Relaxed structures from a DFT study of these cases:
- a single Ru adatom on Cu(111)
- a 2-atom Ru cluster on Cu(111)
- a 3-atom Ru cluster on Cu(111)
- a 4-atom Ru cluster on Cu(111)
- a 5-atom Ru cluster on Cu(111)
- a 6-atom Ru cluster on Cu(111)

They can include metastable forms and reference structures, such as a clean host or a free molecule. Learned potentials proposed many of the starting structures, and made any amorphous part.

A slab (Cu64Ru4, net moment 10.8 μB), relaxed in r2SCAN+rVV10 with the first 32 atoms held:
68
Lattice="10.0709 0 0 5.0354 8.7217 0 0 0 24.7" pbc="T T F"
Cu 1.259 0.727 2
Cu 3.777 0.727 2
Cu 6.294 0.727 2
Cu 8.812 0.727 2
Cu 2.518 2.907 2
Cu 5.035 2.907 2
Cu 7.553 2.907 2
Cu 10.071 2.907 2
Cu 3.777 5.088 2
Cu 6.294 5.088 2
Cu 8.812 5.088 2
Cu 11.33 5.088 2
Cu 5.035 7.268 2
Cu 7.553 7.268 2
Cu 10.071 7.268 2
Cu 12.589 7.268 2
Cu 2.518 1.454 4.056
Cu 5.035 1.454 4.056
Cu 7.553 1.454 4.056
Cu 10.071 1.454 4.056
Cu 3.777 3.634 4.056
Cu 6.294 3.634 4.056
Cu 8.812 3.634 4.056
Cu 11.33 3.634 4.056
Cu 5.035 5.814 4.056
Cu 7.553 5.814 4.056
Cu 10.071 5.814 4.056
Cu 12.589 5.814 4.056
Cu 6.294 7.995 4.056
Cu 8.812 7.995 4.056
Cu 11.33 7.995 4.056
Cu 13.848 7.995 4.056
Cu 7.568 0 6.064
Cu 10.049 0 6.123
Cu 1.268 2.183 6.109
Cu 3.793 2.205 6.09
Cu 6.293 2.193 6.064
Cu 8.828 2.159 6.09
Cu 5.052 4.343 6.123
Cu 7.569 4.398 6.054
Cu 10.071 4.356 6.109
Cu 12.588 4.368 6.109
Cu 3.804 6.514 6.053
Cu 6.297 6.543 6.106
Cu 11.306 6.543 6.09
Cu 8.826 6.565 6.123
Cu 7.519 8.717 6.054
Cu 10.066 8.714 6.064
Cu 3.676 0.721 8
Cu 6.298 0.73 8.007
Cu 7.604 3.005 8
Cu 12.652 7.183 7.999
Cu 1.218 0.726 8.14
Cu 3.807 5.053 8.14
Cu 6.312 5.094 8.148
Cu 8.837 5.132 8.141
Cu 5.036 7.259 8.148
Cu 7.548 7.279 8.147
Cu 2.528 2.907 8.157
Cu 10.071 2.908 8.157
Cu 11.335 5.096 8.157
Cu 8.768 0.725 8.291
Cu 5.069 2.873 8.289
Cu 10.095 7.315 8.29
Ru 4.839 0.81 10.15
Ru 7.09 1.958 10.149
Ru 11.995 8.147 10.147
Ru 6.305 0.726 12.189

A slab (Cu64Ru4, net moment 3.9 μB), relaxed in RPBE with the first 32 atoms held:
68
Lattice="10.3891 0 0 5.1946 8.9972 0 0 0 25.4805" pbc="T T F"
Cu 1.299 0.75 2.063
Cu 3.896 0.75 2.063
Cu 6.493 0.75 2.063
Cu 9.091 0.75 2.063
Cu 2.598 2.999 2.063
Cu 5.194 2.999 2.063
Cu 7.792 2.999 2.063
Cu 10.389 2.999 2.063
Cu 3.896 5.249 2.063
Cu 6.493 5.249 2.063
Cu 9.091 5.249 2.063
Cu 11.688 5.249 2.063
Cu 5.194 7.498 2.063
Cu 7.792 7.498 2.063
Cu 10.389 7.498 2.063
Cu 12.987 7.498 2.063
Cu 2.598 1.5 4.184
Cu 5.194 1.5 4.184
Cu 7.792 1.5 4.184
Cu 10.389 1.5 4.184
Cu 3.896 3.749 4.184
Cu 6.493 3.749 4.184
Cu 9.091 3.749 4.184
Cu 11.688 3.749 4.184
Cu 5.194 5.998 4.184
Cu 7.792 5.998 4.184
Cu 10.389 5.998 4.184
Cu 12.987 5.998 4.184
Cu 6.493 8.248 4.184
Cu 9.091 8.248 4.184
Cu 11.688 8.248 4.184
Cu 14.286 8.248 4.184
Cu 9.095 2.27 6.246
Cu 11.682 2.27 6.246
Cu 5.194 8.985 6.216
Cu 7.818 8.987 6.248
Cu 12.959 8.987 6.248
Cu 5.194 0.017 6.311
Cu 3.883 2.251 6.311
Cu 6.505 2.25 6.311
Cu 5.194 4.5 6.294
Cu 7.791 4.499 6.292
Cu 10.388 4.513 6.285
Cu 12.985 4.499 6.292
Cu 6.495 6.751 6.29
Cu 9.085 6.754 6.294
Cu 11.691 6.754 6.294
Cu 14.282 6.751 6.29
Cu 1.333 0.756 8.2
Cu 9.055 0.756 8.2
Cu 5.194 2.997 8.393
Cu 10.388 3.047 8.388
Cu 3.889 5.24 8.391
Cu 6.498 5.24 8.391
Cu 9.086 5.272 8.389
Cu 11.69 5.271 8.389
Cu 5.193 7.465 8.395
Cu 10.388 7.508 8.393
Cu 3.896 0.752 8.451
Cu 6.491 0.752 8.452
Cu 2.587 3.019 8.453
Cu 7.8 3.019 8.453
Cu 7.791 7.493 8.453
Cu 12.985 7.493 8.452
Ru 9.212 1.913 10.45
Ru 6.37 8.596 10.448
Ru 14.404 8.596 10.448
Ru 1.173 1.913 10.45

A slab (Cu64Ru4), relaxed in PBEsol with the first 32 atoms held:
68
Lattice="10.08 0 0 5.04 8.7295 0 0 0 24.7222" pbc="T T F"
Cu 1.26 0.728 2.002
Cu 3.78 0.728 2.002
Cu 6.3 0.728 2.002
Cu 8.82 0.728 2.002
Cu 2.52 2.91 2.002
Cu 5.04 2.91 2.002
Cu 7.56 2.91 2.002
Cu 10.08 2.91 2.002
Cu 3.78 5.093 2.002
Cu 6.3 5.093 2.002
Cu 8.82 5.093 2.002
Cu 11.34 5.093 2.002
Cu 5.04 7.275 2.002
Cu 7.56 7.275 2.002
Cu 10.08 7.275 2.002
Cu 12.6 7.275 2.002
Cu 2.52 1.455 4.06
Cu 5.04 1.455 4.06
Cu 7.56 1.455 4.06
Cu 10.08 1.455 4.06
Cu 3.78 3.637 4.06
Cu 6.3 3.637 4.06
Cu 8.82 3.637 4.06
Cu 11.34 3.637 4.06
Cu 5.04 5.819 4.06
Cu 7.56 5.819 4.06
Cu 10.08 5.819 4.06
Cu 12.6 5.819 4.06
Cu 6.3 8.002 4.06
Cu 8.82 8.002 4.06
Cu 11.34 8.002 4.06
Cu 13.861 8.002 4.06
Cu 5.04 8.713 6.032
Cu 5.04 0.016 6.135
Cu 3.77 2.182 6.13
Cu 6.309 2.182 6.129
Cu 8.823 2.205 6.064
Cu 11.336 2.205 6.064
Cu 5.04 4.365 6.117
Cu 7.56 4.366 6.112
Cu 10.08 4.382 6.102
Cu 12.6 4.366 6.112
Cu 6.304 6.546 6.106
Cu 13.855 6.546 6.106
Cu 8.818 6.552 6.113
Cu 11.341 6.552 6.113
Cu 7.589 8.717 6.068
Cu 12.571 8.717 6.068
Cu 1.29 0.735 7.957
Cu 8.791 0.735 7.956
Cu 10.079 2.96 8.135
Cu 5.04 7.241 8.139
Cu 3.777 0.729 8.215
Cu 6.303 0.729 8.216
Cu 2.516 2.932 8.203
Cu 5.04 2.907 8.156
Cu 7.563 2.932 8.203
Cu 3.775 5.085 8.155
Cu 6.304 5.085 8.155
Cu 8.817 5.113 8.153
Cu 11.342 5.113 8.153
Cu 7.566 7.267 8.201
Cu 10.08 7.284 8.157
Cu 12.593 7.266 8.2
Ru 1.154 1.87 10.146
Ru 8.923 1.87 10.145
Ru 6.197 8.32 10.142
Ru 13.96 8.32 10.142

A slab (Cu64Ru4, net moment 5.6 μB), relaxed in RPBE with the first 32 atoms held:
68
Lattice="10.3891 0 0 5.1946 8.9972 0 0 0 25.4805" pbc="T T F"
Cu 1.299 0.75 2.063
Cu 3.896 0.75 2.063
Cu 6.493 0.75 2.063
Cu 9.091 0.75 2.063
Cu 2.598 2.999 2.063
Cu 5.194 2.999 2.063
Cu 7.792 2.999 2.063
Cu 10.389 2.999 2.063
Cu 3.896 5.249 2.063
Cu 6.493 5.249 2.063
Cu 9.091 5.249 2.063
Cu 11.688 5.249 2.063
Cu 5.194 7.498 2.063
Cu 7.792 7.498 2.063
Cu 10.389 7.498 2.063
Cu 12.987 7.498 2.063
Cu 2.598 1.5 4.184
Cu 5.194 1.5 4.184
Cu 7.792 1.5 4.184
Cu 10.389 1.5 4.184
Cu 3.896 3.749 4.184
Cu 6.493 3.749 4.184
Cu 9.091 3.749 4.184
Cu 11.688 3.749 4.184
Cu 5.194 5.998 4.184
Cu 7.792 5.998 4.184
Cu 10.389 5.998 4.184
Cu 12.987 5.998 4.184
Cu 6.493 8.248 4.184
Cu 9.091 8.248 4.184
Cu 11.688 8.248 4.184
Cu 14.286 8.248 4.184
Cu 7.809 4.533 6.242
Cu 3.92 6.714 6.24
Cu 7.752 8.991 6.238
Cu 10.369 8.991 6.25
Cu 13.005 8.982 6.25
Cu 1.302 2.248 6.292
Cu 9.096 2.221 6.289
Cu 3.916 2.271 6.287
Cu 6.498 2.268 6.254
Cu 5.213 4.473 6.312
Cu 10.386 4.495 6.291
Cu 12.986 4.503 6.292
Cu 6.494 6.747 6.292
Cu 9.106 6.774 6.314
Cu 11.66 6.755 6.286
Cu 15.554 8.995 6.316
Cu 6.495 0.741 8.206
Cu 3.758 0.75 8.268
Cu 7.853 3.116 8.282
Cu 13.055 7.372 8.272
Cu 1.236 0.745 8.383
Cu 2.596 2.994 8.396
Cu 10.386 2.997 8.395
Cu 3.934 5.183 8.383
Cu 11.689 5.24 8.39
Cu 6.507 5.252 8.389
Cu 9.122 5.306 8.381
Cu 5.189 7.481 8.397
Cu 7.787 7.508 8.396
Cu 9.03 0.744 8.606
Cu 5.238 2.922 8.605
Cu 10.43 7.561 8.613
Ru 5.041 0.703 10.405
Ru 7.246 1.938 10.383
Ru 12.478 8.542 10.381
Ru 6.194 0.708 12.395

A slab (Cu64Ru4, net moment 3.1 μB), relaxed in PBEsol with the first 32 atoms held:
68
Lattice="10.08 0 0 5.04 8.7295 0 0 0 24.7222" pbc="T T F"
Cu 1.26 0.728 2.002
Cu 3.78 0.728 2.002
Cu 6.3 0.728 2.002
Cu 8.82 0.728 2.002
Cu 2.52 2.91 2.002
Cu 5.04 2.91 2.002
Cu 7.56 2.91 2.002
Cu 10.08 2.91 2.002
Cu 3.78 5.093 2.002
Cu 6.3 5.093 2.002
Cu 8.82 5.093 2.002
Cu 11.34 5.093 2.002
Cu 5.04 7.275 2.002
Cu 7.56 7.275 2.002
Cu 10.08 7.275 2.002
Cu 12.6 7.275 2.002
Cu 2.52 1.455 4.06
Cu 5.04 1.455 4.06
Cu 7.56 1.455 4.06
Cu 10.08 1.455 4.06
Cu 3.78 3.637 4.06
Cu 6.3 3.637 4.06
Cu 8.82 3.637 4.06
Cu 11.34 3.637 4.06
Cu 5.04 5.819 4.06
Cu 7.56 5.819 4.06
Cu 10.08 5.819 4.06
Cu 12.6 5.819 4.06
Cu 6.3 8.002 4.06
Cu 8.82 8.002 4.06
Cu 11.34 8.002 4.06
Cu 13.861 8.002 4.06
Cu 6.294 2.188 6.044
Cu 8.827 2.189 6.044
Cu 7.561 4.448 6.027
Cu 12.599 8.686 6.007
Cu 2.518 0.038 6.147
Cu 2.519 4.363 6.126
Cu 3.837 6.512 6.071
Cu 11.281 6.514 6.073
Cu 6.297 6.581 6.15
Cu 8.823 6.583 6.149
Cu 5.065 8.714 6.09
Cu 10.052 8.715 6.091
Cu 3.799 2.185 6.169
Cu 11.323 2.183 6.17
Cu 5.063 4.33 6.153
Cu 10.059 4.33 6.156
Cu 7.561 3.103 7.92
Cu 12.603 7.093 7.944
Cu 6.342 0.723 7.951
Cu 8.772 0.721 7.956
Cu 2.518 2.888 8.191
Cu 3.811 5.027 8.161
Cu 11.309 5.032 8.163
Cu 6.283 5.163 8.164
Cu 8.838 5.168 8.163
Cu 7.561 7.312 8.191
Cu 1.243 0.727 8.269
Cu 3.781 0.727 8.256
Cu 5.115 2.848 8.394
Cu 10.004 2.851 8.378
Cu 4.981 7.332 8.356
Cu 10.147 7.34 8.387
Ru 7.548 1.926 9.938
Ru 12.583 8.288 9.956
Ru 5.443 0.746 10.219
Ru 9.641 0.749 10.236

A slab (Cu64Ru5, net moment 9.3 μB), relaxed in r2SCAN+rVV10 with the first 32 atoms held:
69
Lattice="10.0709 0 0 5.0354 8.7217 0 0 0 24.7" pbc="T T F"
Cu 1.259 0.727 2
Cu 3.777 0.727 2
Cu 6.294 0.727 2
Cu 8.812 0.727 2
Cu 2.518 2.907 2
Cu 5.035 2.907 2
Cu 7.553 2.907 2
Cu 10.071 2.907 2
Cu 3.777 5.088 2
Cu 6.294 5.088 2
Cu 8.812 5.088 2
Cu 11.33 5.088 2
Cu 5.035 7.268 2
Cu 7.553 7.268 2
Cu 10.071 7.268 2
Cu 12.589 7.268 2
Cu 2.518 1.454 4.056
Cu 5.035 1.454 4.056
Cu 7.553 1.454 4.056
Cu 10.071 1.454 4.056
Cu 3.777 3.634 4.056
Cu 6.294 3.634 4.056
Cu 8.812 3.634 4.056
Cu 11.33 3.634 4.056
Cu 5.035 5.814 4.056
Cu 7.553 5.814 4.056
Cu 10.071 5.814 4.056
Cu 12.589 5.814 4.056
Cu 6.294 7.995 4.056
Cu 8.812 7.995 4.056
Cu 11.33 7.995 4.056
Cu 13.848 7.995 4.056
Cu 11.317 2.189 6.025
Cu 5.024 0.008 6.104
Cu 3.785 2.177 6.066
Cu 6.304 2.18 6.092
Cu 8.818 2.171 6.12
Cu 5.038 4.361 6.114
Cu 7.561 4.358 6.13
Cu 10.084 4.364 6.12
Cu 12.599 4.406 6.063
Cu 3.8 6.53 6.142
Cu 6.297 6.542 6.114
Cu 8.819 6.535 6.091
Cu 11.335 6.551 6.105
Cu 7.562 8.72 6.066
Cu 12.584 8.716 6.106
Cu 15.074 8.694 6.064
Cu 1.178 0.745 7.963
Cu 2.463 2.971 7.961
Cu 6.33 0.701 8.14
Cu 5.077 2.901 8.13
Cu 7.583 7.24 8.13
Cu 10.114 7.25 8.137
Cu 8.804 0.711 8.185
Cu 3.692 0.779 8.163
Cu 7.552 2.896 8.175
Cu 10.034 2.93 8.182
Cu 3.801 5.057 8.249
Cu 6.302 5.086 8.174
Cu 8.823 5.097 8.175
Cu 11.342 5.105 8.185
Cu 12.627 7.248 8.156
Cu 5.077 7.266 8.249
Ru 1.469 2.063 10.084
Ru 5.124 1.309 10.24
Ru 3.578 3.066 10.162
Ru 8.992 8 10.236
Ru 6.697 8.455 10.164

A slab (Cu64Ru5, net moment 9.5 μB), relaxed in r2SCAN+rVV10 with the first 32 atoms held:
69
Lattice="10.0709 0 0 5.0354 8.7217 0 0 0 24.7" pbc="T T F"
Cu 1.259 0.727 2
Cu 3.777 0.727 2
Cu 6.294 0.727 2
Cu 8.812 0.727 2
Cu 2.518 2.907 2
Cu 5.035 2.907 2
Cu 7.553 2.907 2
Cu 10.071 2.907 2
Cu 3.777 5.088 2
Cu 6.294 5.088 2
Cu 8.812 5.088 2
Cu 11.33 5.088 2
Cu 5.035 7.268 2
Cu 7.553 7.268 2
Cu 10.071 7.268 2
Cu 12.589 7.268 2
Cu 2.518 1.454 4.056
Cu 5.035 1.454 4.056
Cu 7.553 1.454 4.056
Cu 10.071 1.454 4.056
Cu 3.777 3.634 4.056
Cu 6.294 3.634 4.056
Cu 8.812 3.634 4.056
Cu 11.33 3.634 4.056
Cu 5.035 5.814 4.056
Cu 7.553 5.814 4.056
Cu 10.071 5.814 4.056
Cu 12.589 5.814 4.056
Cu 6.294 7.995 4.056
Cu 8.812 7.995 4.056
Cu 11.33 7.995 4.056
Cu 13.848 7.995 4.056
Cu 3.783 2.184 6.041
Cu 7.557 0 6.101
Cu 6.292 2.193 6.098
Cu 8.81 2.184 6.106
Cu 11.297 2.16 6.056
Cu 5.045 4.352 6.098
Cu 7.576 4.374 6.096
Cu 10.097 4.361 6.138
Cu 12.596 4.385 6.067
Cu 3.779 6.544 6.101
Cu 6.296 6.537 6.106
Cu 11.326 6.539 6.143
Cu 8.826 6.564 6.138
Cu 7.519 8.703 6.056
Cu 10.095 8.716 6.067
Cu 15.091 8.713 6.114
Cu 3.735 0.664 7.964
Cu 2.443 2.902 7.964
Cu 6.342 0.734 8.133
Cu 7.589 2.937 8.136
Cu 3.806 5.126 8.133
Cu 6.338 5.103 8.136
Cu 1.226 0.708 8.17
Cu 8.815 0.738 8.172
Cu 4.953 2.86 8.166
Cu 10.067 2.911 8.19
Cu 8.855 5.112 8.159
Cu 5.047 7.264 8.173
Cu 7.555 7.262 8.19
Cu 12.61 7.281 8.17
Cu 11.378 5.097 8.254
Cu 10.104 7.305 8.254
Ru 2.728 1.575 10.075
Ru 4.847 0.587 10.172
Ru 6.394 2.338 10.241
Ru 2.93 3.905 10.172
Ru 5.22 4.37 10.241

A slab (Cu64Ru5, net moment 8.6 μB), relaxed in r2SCAN+rVV10 with the first 32 atoms held:
69
Lattice="10.0709 0 0 5.0354 8.7217 0 0 0 24.7" pbc="T T F"
Cu 1.259 0.727 2
Cu 3.777 0.727 2
Cu 6.294 0.727 2
Cu 8.812 0.727 2
Cu 2.518 2.907 2
Cu 5.035 2.907 2
Cu 7.553 2.907 2
Cu 10.071 2.907 2
Cu 3.777 5.088 2
Cu 6.294 5.088 2
Cu 8.812 5.088 2
Cu 11.33 5.088 2
Cu 5.035 7.268 2
Cu 7.553 7.268 2
Cu 10.071 7.268 2
Cu 12.589 7.268 2
Cu 2.518 1.454 4.056
Cu 5.035 1.454 4.056
Cu 7.553 1.454 4.056
Cu 10.071 1.454 4.056
Cu 3.777 3.634 4.056
Cu 6.294 3.634 4.056
Cu 8.812 3.634 4.056
Cu 11.33 3.634 4.056
Cu 5.035 5.814 4.056
Cu 7.553 5.814 4.056
Cu 10.071 5.814 4.056
Cu 12.589 5.814 4.056
Cu 6.294 7.995 4.056
Cu 8.812 7.995 4.056
Cu 11.33 7.995 4.056
Cu 13.848 7.995 4.056
Cu 10.063 4.367 6.039
Cu 0.003 0.006 6.12
Cu 5.039 0.005 6.102
Cu 1.279 2.171 6.059
Cu 3.794 2.173 6.094
Cu 6.294 2.178 6.103
Cu 8.789 2.162 6.065
Cu 2.538 4.351 6.059
Cu 5.043 4.361 6.102
Cu 7.551 4.356 6.097
Cu 3.775 6.539 6.12
Cu 6.3 6.54 6.116
Cu 8.817 6.548 6.096
Cu 11.336 6.573 6.065
Cu 7.559 8.718 6.102
Cu 12.604 8.715 6.135
Cu 10.061 2.872 7.965
Cu 11.356 5.118 7.965
Cu 2.562 2.884 8.116
Cu 8.788 5.104 8.115
Cu 1.283 0.698 8.172
Cu 3.787 0.723 8.158
Cu 6.302 0.725 8.152
Cu 8.821 0.734 8.225
Cu 5.046 2.904 8.158
Cu 7.528 2.899 8.168
Cu 3.815 5.085 8.172
Cu 6.3 5.083 8.163
Cu 5.036 7.27 8.151
Cu 7.562 7.269 8.163
Cu 10.068 7.298 8.168
Cu 12.589 7.261 8.225
Ru 11.141 2.358 10.162
Ru 9.066 3.555 10.154
Ru 12.341 4.44 10.162
Ru 10.268 5.638 10.154
Ru 10.708 3.996 12.058

A slab (Cu64Ru5, net moment 6.8 μB), relaxed in RPBE with the first 32 atoms held:
69
Lattice="10.3891 0 0 5.1946 8.9972 0 0 0 25.4805" pbc="T T F"
Cu 1.299 0.75 2.063
Cu 3.896 0.75 2.063
Cu 6.493 0.75 2.063
Cu 9.091 0.75 2.063
Cu 2.598 2.999 2.063
Cu 5.194 2.999 2.063
Cu 7.792 2.999 2.063
Cu 10.389 2.999 2.063
Cu 3.896 5.249 2.063
Cu 6.493 5.249 2.063
Cu 9.091 5.249 2.063
Cu 11.688 5.249 2.063
Cu 5.194 7.498 2.063
Cu 7.792 7.498 2.063
Cu 10.389 7.498 2.063
Cu 12.987 7.498 2.063
Cu 2.598 1.5 4.184
Cu 5.194 1.5 4.184
Cu 7.792 1.5 4.184
Cu 10.389 1.5 4.184
Cu 3.896 3.749 4.184
Cu 6.493 3.749 4.184
Cu 9.091 3.749 4.184
Cu 11.688 3.749 4.184
Cu 5.194 5.998 4.184
Cu 7.792 5.998 4.184
Cu 10.389 5.998 4.184
Cu 12.987 5.998 4.184
Cu 6.493 8.248 4.184
Cu 9.091 8.248 4.184
Cu 11.688 8.248 4.184
Cu 14.286 8.248 4.184
Cu 11.675 2.257 6.209
Cu 12.995 4.544 6.248
Cu 15.549 8.967 6.248
Cu 5.183 0.006 6.296
Cu 3.902 2.244 6.252
Cu 6.498 2.247 6.282
Cu 9.097 2.241 6.307
Cu 5.194 4.494 6.303
Cu 7.797 4.495 6.31
Cu 10.4 4.497 6.307
Cu 3.922 6.733 6.333
Cu 9.095 6.745 6.282
Cu 6.497 6.751 6.303
Cu 11.686 6.759 6.296
Cu 7.8 8.994 6.252
Cu 12.976 8.994 6.296
Cu 1.214 0.767 8.205
Cu 2.54 3.063 8.205
Cu 6.528 0.73 8.414
Cu 9.08 0.732 8.424
Cu 3.81 0.8 8.404
Cu 5.233 2.99 8.396
Cu 7.793 2.99 8.412
Cu 6.499 5.245 8.411
Cu 9.099 5.252 8.412
Cu 11.697 5.266 8.424
Cu 7.82 7.469 8.396
Cu 10.423 7.476 8.413
Cu 13.023 7.477 8.396
Cu 10.361 3.015 8.453
Cu 3.918 5.207 8.514
Cu 5.241 7.499 8.514
Ru 1.558 2.1 10.366
Ru 5.216 1.336 10.53
Ru 3.672 3.103 10.455
Ru 9.246 8.312 10.53
Ru 6.943 8.765 10.455

A slab (Cu64Ru5, net moment 6 μB), relaxed in PBEsol with the first 32 atoms held:
69
Lattice="10.08 0 0 5.04 8.7295 0 0 0 24.7222" pbc="T T F"
Cu 1.26 0.728 2.002
Cu 3.78 0.728 2.002
Cu 6.3 0.728 2.002
Cu 8.82 0.728 2.002
Cu 2.52 2.91 2.002
Cu 5.04 2.91 2.002
Cu 7.56 2.91 2.002
Cu 10.08 2.91 2.002
Cu 3.78 5.093 2.002
Cu 6.3 5.093 2.002
Cu 8.82 5.093 2.002
Cu 11.34 5.093 2.002
Cu 5.04 7.275 2.002
Cu 7.56 7.275 2.002
Cu 10.08 7.275 2.002
Cu 12.6 7.275 2.002
Cu 2.52 1.455 4.06
Cu 5.04 1.455 4.06
Cu 7.56 1.455 4.06
Cu 10.08 1.455 4.06
Cu 3.78 3.637 4.06
Cu 6.3 3.637 4.06
Cu 8.82 3.637 4.06
Cu 11.34 3.637 4.06
Cu 5.04 5.819 4.06
Cu 7.56 5.819 4.06
Cu 10.08 5.819 4.06
Cu 12.6 5.819 4.06
Cu 6.3 8.002 4.06
Cu 8.82 8.002 4.06
Cu 11.34 8.002 4.06
Cu 13.861 8.002 4.06
Cu 11.323 2.192 6.027
Cu 5.031 0.006 6.111
Cu 3.789 2.179 6.067
Cu 6.31 2.181 6.099
Cu 8.824 2.173 6.127
Cu 5.041 4.364 6.121
Cu 7.566 4.361 6.136
Cu 10.091 4.366 6.127
Cu 12.61 4.412 6.068
Cu 6.302 6.548 6.121
Cu 8.827 6.54 6.098
Cu 11.344 6.556 6.114
Cu 7.568 8.725 6.067
Cu 12.595 8.723 6.114
Cu 15.084 8.698 6.069
Cu 3.804 6.534 6.151
Cu 1.18 0.746 7.959
Cu 2.464 2.97 7.957
Cu 5.079 2.902 8.138
Cu 7.588 7.247 8.139
Cu 6.338 0.701 8.157
Cu 8.814 0.711 8.195
Cu 3.695 0.779 8.155
Cu 7.558 2.898 8.184
Cu 10.043 2.932 8.2
Cu 6.305 5.09 8.18
Cu 8.829 5.1 8.183
Cu 11.352 5.106 8.195
Cu 10.123 7.254 8.156
Cu 12.639 7.253 8.163
Cu 3.803 5.059 8.27
Cu 5.082 7.273 8.27
Ru 1.487 2.053 10.063
Ru 3.564 3.048 10.149
Ru 5.081 1.31 10.22
Ru 8.974 8.047 10.22
Ru 6.708 8.487 10.151

A slab (Cu64Ru5), relaxed in RPBE with the first 32 atoms held:
69
Lattice="10.3891 0 0 5.1946 8.9972 0 0 0 25.4805" pbc="T T F"
Cu 1.299 0.75 2.063
Cu 3.896 0.75 2.063
Cu 6.493 0.75 2.063
Cu 9.091 0.75 2.063
Cu 2.598 2.999 2.063
Cu 5.194 2.999 2.063
Cu 7.792 2.999 2.063
Cu 10.389 2.999 2.063
Cu 3.896 5.249 2.063
Cu 6.493 5.249 2.063
Cu 9.091 5.249 2.063
Cu 11.688 5.249 2.063
Cu 5.194 7.498 2.063
Cu 7.792 7.498 2.063
Cu 10.389 7.498 2.063
Cu 12.987 7.498 2.063
Cu 2.598 1.5 4.184
Cu 5.194 1.5 4.184
Cu 7.792 1.5 4.184
Cu 10.389 1.5 4.184
Cu 3.896 3.749 4.184
Cu 6.493 3.749 4.184
Cu 9.091 3.749 4.184
Cu 11.688 3.749 4.184
Cu 5.194 5.998 4.184
Cu 7.792 5.998 4.184
Cu 10.389 5.998 4.184
Cu 12.987 5.998 4.184
Cu 6.493 8.248 4.184
Cu 9.091 8.248 4.184
Cu 11.688 8.248 4.184
Cu 14.286 8.248 4.184
Cu 1.321 2.239 6.248
Cu 9.062 2.235 6.246
Cu 2.617 4.484 6.248
Cu 10.374 4.508 6.222
Cu 11.686 6.78 6.246
Cu 5.192 0.003 6.29
Cu 10.389 0.009 6.305
Cu 3.905 2.244 6.286
Cu 6.489 2.25 6.29
Cu 5.197 4.503 6.289
Cu 7.792 4.492 6.295
Cu 6.494 6.747 6.295
Cu 14.277 6.743 6.305
Cu 9.097 6.751 6.295
Cu 7.789 8.993 6.289
Cu 12.999 8.99 6.313
Cu 10.368 2.951 8.192
Cu 11.719 5.291 8.193
Cu 1.321 0.722 8.447
Cu 3.9 0.745 8.396
Cu 6.495 0.749 8.39
Cu 2.633 2.978 8.395
Cu 5.2 2.998 8.396
Cu 7.762 2.993 8.443
Cu 3.931 5.243 8.447
Cu 6.496 5.246 8.398
Cu 9.072 5.259 8.397
Cu 5.195 7.497 8.388
Cu 7.795 7.496 8.398
Cu 10.379 7.526 8.444
Cu 9.091 0.752 8.457
Cu 12.985 7.497 8.456
Ru 11.463 2.511 10.452
Ru 9.44 3.675 10.454
Ru 12.647 4.561 10.453
Ru 10.626 5.73 10.455
Ru 11.042 4.119 12.327

A slab (Cu64Ru5), relaxed in PBEsol with the first 32 atoms held:
69
Lattice="10.08 0 0 5.04 8.7295 0 0 0 24.7222" pbc="T T F"
Cu 1.26 0.728 2.002
Cu 3.78 0.728 2.002
Cu 6.3 0.728 2.002
Cu 8.82 0.728 2.002
Cu 2.52 2.91 2.002
Cu 5.04 2.91 2.002
Cu 7.56 2.91 2.002
Cu 10.08 2.91 2.002
Cu 3.78 5.093 2.002
Cu 6.3 5.093 2.002
Cu 8.82 5.093 2.002
Cu 11.34 5.093 2.002
Cu 5.04 7.275 2.002
Cu 7.56 7.275 2.002
Cu 10.08 7.275 2.002
Cu 12.6 7.275 2.002
Cu 2.52 1.455 4.06
Cu 5.04 1.455 4.06
Cu 7.56 1.455 4.06
Cu 10.08 1.455 4.06
Cu 3.78 3.637 4.06
Cu 6.3 3.637 4.06
Cu 8.82 3.637 4.06
Cu 11.34 3.637 4.06
Cu 5.04 5.819 4.06
Cu 7.56 5.819 4.06
Cu 10.08 5.819 4.06
Cu 12.6 5.819 4.06
Cu 6.3 8.002 4.06
Cu 8.82 8.002 4.06
Cu 11.34 8.002 4.06
Cu 13.861 8.002 4.06
Cu 10.061 4.375 6.036
Cu 5.039 0.006 6.108
Cu 10.077 0.008 6.124
Cu 1.282 2.17 6.064
Cu 3.792 2.175 6.103
Cu 6.294 2.18 6.108
Cu 8.79 2.165 6.066
Cu 2.542 4.352 6.064
Cu 5.043 4.368 6.108
Cu 7.554 4.357 6.11
Cu 6.3 6.547 6.116
Cu 13.852 6.546 6.124
Cu 8.823 6.556 6.109
Cu 11.339 6.582 6.066
Cu 7.558 8.725 6.107
Cu 12.612 8.722 6.138
Cu 10.065 2.869 7.948
Cu 11.368 5.125 7.948
Cu 2.557 2.888 8.142
Cu 8.798 5.105 8.136
Cu 1.281 0.694 8.193
Cu 3.782 0.724 8.158
Cu 6.302 0.726 8.153
Cu 8.823 0.734 8.224
Cu 5.044 2.909 8.158
Cu 7.524 2.9 8.189
Cu 3.819 5.091 8.193
Cu 6.304 5.09 8.162
Cu 5.038 7.275 8.152
Cu 7.564 7.272 8.162
Cu 10.07 7.31 8.189
Cu 12.595 7.268 8.224
Ru 9.123 3.564 10.144
Ru 10.295 5.594 10.144
Ru 11.122 2.412 10.152
Ru 12.291 4.438 10.152
Ru 10.701 4.005 11.982
